Relaxed point defects in Ni3Co4 (I4/mmm)

Each is one defect in a periodic cell, named by the atoms that it adds and removes. Nearby atoms may have rearranged, and its site needn't be the most stable one. Unless it was free, the lattice is the bulk crystal's, which may come from another functional.

One Co vacancy (Co59Ni45, net moment 141.5 μB), relaxed in r2SCAN:
104
Lattice="-2.4476 9.7903 0 9.7903 -2.4476 0 1.2238 3.6713 -12.4819" pbc="T T T"
Co 4.896 2.445 -10.692
Co 7.343 2.449 -10.692
Co 9.788 2.45 -10.699
Co 2.449 4.897 -10.698
Co 4.897 4.894 -10.691
Co 7.342 4.897 -10.691
Co -0.001 7.344 -10.69
Co 2.448 7.343 -10.691
Co 4.894 7.342 -10.692
Co 7.342 7.343 -10.692
Co 0.001 9.791 -10.691
Co 2.449 9.788 -10.689
Co 4.895 9.79 -10.691
Co 7.341 9.79 -10.7
Co 0.002 12.236 -10.7
Ni 8.57 1.226 -8.907
Ni 1.224 3.671 -8.921
Ni 3.668 3.669 -8.907
Ni 6.118 3.671 -8.891
Ni 8.568 3.67 -8.893
Ni 1.222 6.115 -8.906
Ni 3.666 6.113 -8.894
Ni 6.118 6.12 -8.891
Ni 8.566 6.12 -8.891
Ni 1.223 8.566 -8.889
Ni 3.673 8.565 -8.89
Ni 6.124 8.572 -8.895
Ni -1.222 11.018 -8.907
Ni 1.223 11.015 -8.893
Ni 3.672 11.014 -8.89
Co 9.813 0.023 -7.116
Co 4.888 2.445 -7.111
Co 2.434 2.462 -7.119
Co 7.351 2.45 -7.111
Co 0.014 4.881 -7.119
Co 2.425 4.872 -7.116
Co 4.879 4.893 -7.113
Co 7.338 4.9 -7.103
Co -0.003 7.336 -7.111
Co 2.445 7.326 -7.113
Co 4.896 7.342 -7.108
Co 7.345 7.36 -7.113
Co 0.003 9.798 -7.111
Co 2.453 9.785 -7.102
Co 4.912 9.792 -7.113
Co 3.671 1.224 -5.356
Co 6.153 1.222 -5.366
Co 8.645 1.232 -5.355
Co 3.593 3.663 -5.355
Co 6.085 3.673 -5.366
Co 8.567 3.671 -5.355
Co 1.216 6.04 -5.355
Co 3.653 6.101 -5.357
Co 6.11 6.128 -5.366
Co 1.225 8.533 -5.366
Co -1.225 8.601 -5.366
Co 3.681 8.557 -5.367
Co 6.137 8.585 -5.357
Co -1.215 11.093 -5.354
Ni 4.901 -0.006 -3.592
Ni 7.35 0.004 -3.586
Ni 4.895 2.446 -3.587
Ni 7.343 2.45 -3.587
Ni 0.01 2.458 -3.575
Ni 2.444 2.452 -3.575
Ni 0.004 4.891 -3.575
Ni 2.438 4.885 -3.576
Ni 4.887 4.891 -3.586
Ni 7.336 4.901 -3.592
Ni -0.002 7.342 -3.587
Ni 2.444 7.335 -3.586
Ni 4.895 7.343 -3.586
Ni 7.346 7.351 -3.585
Ni 0.002 9.791 -3.587
Co 8.57 -1.219 -1.801
Co 1.226 1.224 -1.792
Co 3.67 1.226 -1.801
Co 6.12 1.222 -1.796
Co 8.566 1.226 -1.792
Co 1.224 3.672 -1.801
Co 3.671 3.67 -1.792
Co 6.118 3.672 -1.796
Co 8.568 3.669 -1.801
Co 1.222 6.119 -1.792
Co 3.666 6.114 -1.801
Co 6.118 6.119 -1.798
Co -1.225 8.567 -1.796
Co 1.226 8.565 -1.796
Co 3.671 8.567 -1.798
Ni 0 0.001 -0.006
Ni 2.45 0 -0.006
Ni 4.896 -0.001 -0.004
Ni 7.343 0.001 -0.004
Ni 0 2.449 -0.002
Ni 2.449 2.448 -0.001
Ni 4.895 2.446 -0.003
Ni 7.343 2.449 -0.003
Ni -0.001 4.896 0
Ni 2.447 4.895 0
Ni 4.893 4.894 -0.003
Ni 7.342 4.895 -0.006
Ni 0 7.341 -0.005
Ni 2.448 7.341 -0.003
Ni 4.894 7.343 -0.006

One Ni vacancy (Co60Ni44, net moment 142.8 μB), relaxed in r2SCAN:
104
Lattice="-2.4476 9.7903 0 9.7903 -2.4476 0 1.2238 3.6713 -12.4819" pbc="T T T"
Ni 1.224 3.671 -12.478
Ni 3.664 3.67 -12.472
Ni 6.116 3.672 -12.48
Ni 8.567 3.67 -12.476
Ni 1.222 6.111 -12.471
Ni 3.667 6.114 -12.475
Ni 8.566 6.122 -12.479
Ni 1.224 8.563 -12.478
Ni 3.674 8.565 -12.48
Ni 6.124 8.571 -12.476
Ni 8.568 8.574 -12.472
Ni 1.223 11.015 -12.477
Ni 3.675 11.014 -12.479
Ni 6.126 11.015 -12.473
Co 4.892 2.444 -10.69
Co 9.8 2.438 -10.664
Co 7.347 2.451 -10.69
Co 2.43 4.877 -10.661
Co 4.89 4.896 -10.69
Co 7.339 4.899 -10.692
Co 9.786 4.892 -10.689
Co 2.449 7.337 -10.689
Co 4.896 7.343 -10.689
Co 7.342 7.348 -10.69
Co 0.004 9.794 -10.69
Co 2.452 9.787 -10.692
Co 4.901 9.79 -10.69
Co 7.361 9.808 -10.661
Co -0.009 12.248 -10.665
Ni 8.585 1.227 -8.901
Ni 3.653 3.668 -8.901
Ni 6.11 3.672 -8.901
Ni 8.563 3.674 -8.898
Ni 1.22 6.1 -8.901
Ni 3.663 6.111 -8.899
Ni 6.116 6.122 -8.9
Ni 8.565 6.128 -8.902
Ni 1.225 8.557 -8.901
Ni 3.674 8.564 -8.901
Ni 6.127 8.574 -8.899
Ni -1.22 11.033 -8.901
Ni 1.227 11.011 -8.899
Ni 3.681 11.013 -8.901
Co 9.812 0.021 -7.15
Co 4.897 2.447 -7.121
Co 7.341 2.448 -7.121
Co 2.432 2.463 -7.148
Co 0.016 4.879 -7.148
Co 2.426 4.874 -7.149
Co 4.89 4.894 -7.121
Co 7.34 4.898 -7.122
Co -0.001 7.344 -7.121
Co 2.447 7.338 -7.121
Co 4.895 7.343 -7.125
Co 7.344 7.348 -7.121
Co 0.001 9.788 -7.122
Co 2.45 9.787 -7.122
Co 4.9 9.792 -7.121
Co 3.668 1.227 -5.38
Co 6.12 1.223 -5.368
Co 8.57 1.225 -5.369
Co 1.224 3.671 -5.37
Co 3.668 3.671 -5.369
Co 6.117 3.672 -5.368
Co 8.57 3.667 -5.38
Co 1.223 6.115 -5.37
Co 3.665 6.112 -5.38
Co 6.117 6.12 -5.369
Co 8.566 6.12 -5.37
Co 1.225 8.564 -5.368
Co 3.672 8.565 -5.368
Co 6.125 8.573 -5.381
Co -1.223 11.018 -5.371
Ni 4.894 0 -3.585
Ni 7.345 0 -3.586
Ni 9.791 0.001 -3.584
Ni 2.447 2.447 -3.583
Ni 4.893 2.448 -3.585
Ni 7.344 2.449 -3.585
Ni 0 4.894 -3.582
Ni 2.447 4.894 -3.582
Ni 4.894 4.896 -3.587
Ni 7.343 4.896 -3.587
Ni 0 7.341 -3.587
Ni 2.449 7.34 -3.585
Ni 4.896 7.343 -3.588
Ni 7.343 7.345 -3.59
Ni 0 9.792 -3.587
Co 8.566 -1.225 -1.791
Co 1.222 1.223 -1.79
Co 3.668 1.222 -1.788
Co 6.118 1.225 -1.791
Co 8.567 1.222 -1.787
Co 1.223 3.667 -1.786
Co 3.67 3.671 -1.789
Co 6.12 3.675 -1.789
Co -1.224 6.122 -1.787
Co 1.225 6.117 -1.789
Co 3.676 6.121 -1.788
Co 6.12 6.121 -1.792
Co -1.224 8.567 -1.792
Co 1.221 8.566 -1.789
Co 3.674 8.566 -1.789
Ni 4.893 2.45 0.001
